Relaxed crystal structures

CrTiO3 (C2), relaxed in r2SCAN+U:
{"group": "C2", "cell": {"a": 8.828, "b": 5.04, "c": 5.444, "beta": 121.88}, "sites": [["Cr", "4c", 0.1019, 0, 0.297], ["Ti", "4c", 0.1028, 0.5032, 0.8016], ["O", "2a", 0, 0.2912, 0], ["O", "2b", 0, 0.1953, 0.5], ["O", "4c", 0.1459, 0.8434, 0.9959], ["O", "4c", 0.1577, 0.654, 0.4998]]}

Th2Ti2O7 (Fd-3m), relaxed in r2SCAN+U:
{"group": "Fd-3m", "origin": 2, "cell": {"a": 10.506}, "sites": [["Th", "16d", 0.5, 0.5, 0.5], ["Ti", "16c", 0, 0, 0], ["O", "48f", 0.346, 0.125, 0.125], ["O", "8b", 0.375, 0.375, 0.375]]}

TiTaO4 (C2), relaxed in r2SCAN+U:
{"group": "C2", "cell": {"a": 9.435, "b": 6.171, "c": 4.714, "beta": 90.98}, "sites": [["Ti", "2a", 0, 0, 0], ["Ti", "2a", 0, 0.4962, 0], ["Ta", "4c", 0.2431, 0.7559, 0.5131], ["O", "4c", 0.0997, 0.7399, 0.2079], ["O", "4c", 0.1042, 0.2514, 0.2023], ["O", "4c", 0.151, 0.0017, 0.6942], ["O", "4c", 0.1578, 0.4913, 0.6907]]}

Ti2Ta6O11 (P-3m1), relaxed in r2SCAN+U:
{"group": "P-3m1", "cell": {"a": 6.085, "c": 7.232}, "sites": [["Ti", "2d", "1/3", "2/3", 0.4129], ["Ta", "6i", 0.8488, 0.1512, 0.1543], ["O", "3e", 0.5, 0, 0], ["O", "6i", 0.1701, 0.8299, 0.3261], ["O", "2d", "1/3", "2/3", 0.6794]]}
